Relaxed surfaces of In3AlSb4 (P-43m)

Miller indices refer to the conventional cell with roughly a = 6.5 Å. A slab's termination, or an adsorbate's site, needn't be the most stable one. Unless it was free, the lattice is the bulk crystal's, which may come from another functional.

A (110) slab (3 Al, 9 In and 12 Sb atoms), relaxed in r2SCAN+rVV10 with the first 8 atoms held:
24
Lattice="6.4271 0 0 0 9.0893 0 0 0 25.7786" pbc="T T F"
In 0 0 11.715
Sb 4.875 2.349 11.715
Al 0 4.545 11.715
Sb 4.875 6.74 11.715
Sb 1.552 4.545 13.91
In 3.214 2.272 13.987
In 3.214 6.817 13.987
Sb 1.552 0 14.064
Sb 4.684 2.162 6.871
Sb 4.684 6.927 6.871
Al 5.97 0 7.746
In 5.961 4.545 7.665
Sb 1.611 0 9.399
In 3.286 2.28 9.351
In 3.286 6.81 9.351
Sb 1.599 4.545 9.556
Sb 4.927 2.199 16.236
Sb 4.927 6.891 16.236
Al 0.045 0 16.309
In 0.092 4.545 16.355
In 2.754 2.244 17.985
In 2.754 6.846 17.985
Sb 1.244 0 18.7
Sb 1.438 4.545 18.863

A (100) slab (2 Al, 6 In and 8 Sb atoms), relaxed in r2SCAN+rVV10:
16
Lattice="6.4271 0 0 0 6.4271 0 0 0 27.1942" pbc="T T F"
In 3.214 0 8.576
Sb 5.207 1.803 8.7
Sb 1.22 4.624 8.7
In 3.214 3.214 10.318
Al 0 0 10.381
Sb 1.588 1.526 11.936
Sb 4.84 4.901 11.936
In 0 3.214 13.536
In 3.214 0 13.658
Sb 4.901 1.588 15.258
Sb 1.526 4.84 15.258
Al 0 0 16.813
In 3.214 3.214 16.876
Sb 1.803 1.22 18.494
Sb 4.624 5.207 18.494
In 0 3.214 18.619

A (210) slab (4 Al, 12 In and 16 Sb atoms), relaxed in r2SCAN+rVV10 with the first 12 atoms held:
32
Lattice="6.4271 0 0 0 14.3714 0 0 0 25.7398" pbc="T T F"
Sb 1.552 10.803 11.335
Sb 4.875 3.666 11.433
Al 0 5.749 12.127
In 3.214 12.934 12.127
Sb 4.875 7.831 12.821
Sb 1.552 0.694 12.919
In 3.214 2.874 13.564
In 0 10.06 13.564
Sb 1.552 5.054 14.21
Sb 4.875 12.289 14.307
Al 0 0 15.001
In 3.214 7.186 15.001
In 0.564 8.445 7.279
Sb 2.119 11.458 7.367
Sb 1.43 2.102 8.195
Sb 4.347 9.775 8.358
In 2.795 14.017 8.414
Al 6.424 11.376 9.245
In 2.742 4.116 9.651
Sb 1.292 6.53 9.872
Sb 5.045 13.574 9.98
In 0.083 1.498 10.637
In 3.163 8.555 10.672
Sb 1.716 9.395 15.734
Sb 4.728 1.985 15.854
In 5.915 4.564 16.073
In 3.209 11.679 16.492
Al 5.997 9.018 17.17
Sb 0.994 13.353 17.339
Sb 4.654 6.703 17.444
In 3.809 0.167 18.405
Sb 5.464 11.378 18.362

A (210) slab (8 Al, 24 In and 32 Sb atoms), relaxed in r2SCAN+rVV10 with the first 20 atoms held:
64
Lattice="12.8542 0 0 0 14.3714 0 0 0 25.8371" pbc="T T F"
Al 0 2.874 11.481
Al 6.427 2.874 11.481
In 3.214 10.06 11.481
In 9.641 10.06 11.481
Sb 4.875 4.957 12.176
Sb 11.302 4.957 12.176
Sb 1.552 12.191 12.273
Sb 7.979 12.191 12.273
In 3.214 0 12.919
In 9.641 0 12.919
In 0 7.186 12.919
In 6.427 7.186 12.919
Sb 1.552 2.18 13.564
Sb 7.979 2.18 13.564
Sb 4.875 9.414 13.661
Sb 11.302 9.414 13.661
In 3.214 4.311 14.356
In 9.641 4.311 14.356
Al 0 11.497 14.356
Al 6.427 11.497 14.356
Sb 1.231 13.48 7.54
Sb 11.052 7.017 7.695
Sb 5.364 5.953 7.93
In 1.975 10.735 7.978
Sb 8.825 12.785 7.956
In 12.819 5.088 8.291
Al 12.736 8.929 8.716
In 2.91 0.769 8.932
In 8.943 1.053 9.099
Sb 7.529 3.699 9.076
Al 5.945 8.181 9.103
Sb 4.718 10.575 9.102
Sb 10.931 11.056 9.202
Sb 1.761 3.424 9.507
In 6.628 12.672 9.834
In 3.405 5.824 9.921
In 9.537 5.607 9.961
In 12.794 12.998 10.066
Sb 5.03 0.613 10.746
Sb 1.522 7.909 10.67
Sb 8.032 7.918 10.704
Sb 11.27 0.878 10.758
Sb 1.605 6.454 15.133
Sb 4.843 13.493 15.079
Sb 11.457 13.759 15.091
Sb 7.949 6.462 15.167
In 6.367 1.374 15.771
In 9.832 8.547 15.916
In 3.11 8.764 15.876
In 0.201 1.7 16.003
Sb 8.188 10.948 16.33
Sb 4.504 3.315 16.636
Sb 11.145 3.796 16.735
Al 12.372 6.19 16.734
In 2.516 13.319 16.738
Sb 1.101 10.672 16.761
In 9.337 13.602 16.906
Al 6.309 5.443 17.121
In 6.392 9.284 17.546
Sb 2.398 1.586 17.881
In 8.402 3.636 17.859
Sb 11.791 8.418 17.907
Sb 4.624 7.354 18.142
Sb 7.658 0.891 18.297

A (110) slab (5 Al, 15 In and 20 Sb atoms), relaxed in r2SCAN+rVV10 with the first 16 atoms held:
40
Lattice="6.4271 0 0 0 9.0893 0 0 0 34.8679" pbc="T T F"
Sb 1.552 4.545 13.91
In 3.214 2.272 13.987
In 3.214 6.817 13.987
Sb 1.552 0 14.064
Al 0 0 16.259
Sb 4.875 2.195 16.259
In 0 4.545 16.259
Sb 4.875 6.894 16.259
Sb 1.552 0 18.455
In 3.214 2.272 18.532
In 3.214 6.817 18.532
Sb 1.552 4.545 18.609
In 0 0 20.804
Sb 4.875 2.349 20.804
Al 0 4.545 20.804
Sb 4.875 6.74 20.804
Sb 4.663 2.161 6.853
Sb 4.663 6.928 6.853
Al 5.941 0 7.745
In 5.928 4.545 7.669
In 3.245 2.278 9.318
In 3.245 6.811 9.318
Sb 1.572 0 9.412
Sb 1.566 4.545 9.561
In 6.399 0 11.745
Sb 4.843 2.354 11.677
Al 6.414 4.545 11.741
Sb 4.843 6.735 11.677
Sb 1.504 4.545 23.037
In 3.196 2.29 23.056
In 3.196 6.799 23.056
Sb 1.545 0 23.164
Sb 4.896 2.194 25.321
Sb 4.896 6.896 25.321
Al 0.023 0 25.397
In 0.042 4.545 25.486
In 2.728 2.24 27.075
In 2.728 6.85 27.075
Sb 1.214 0 27.794
Sb 1.426 4.545 27.969
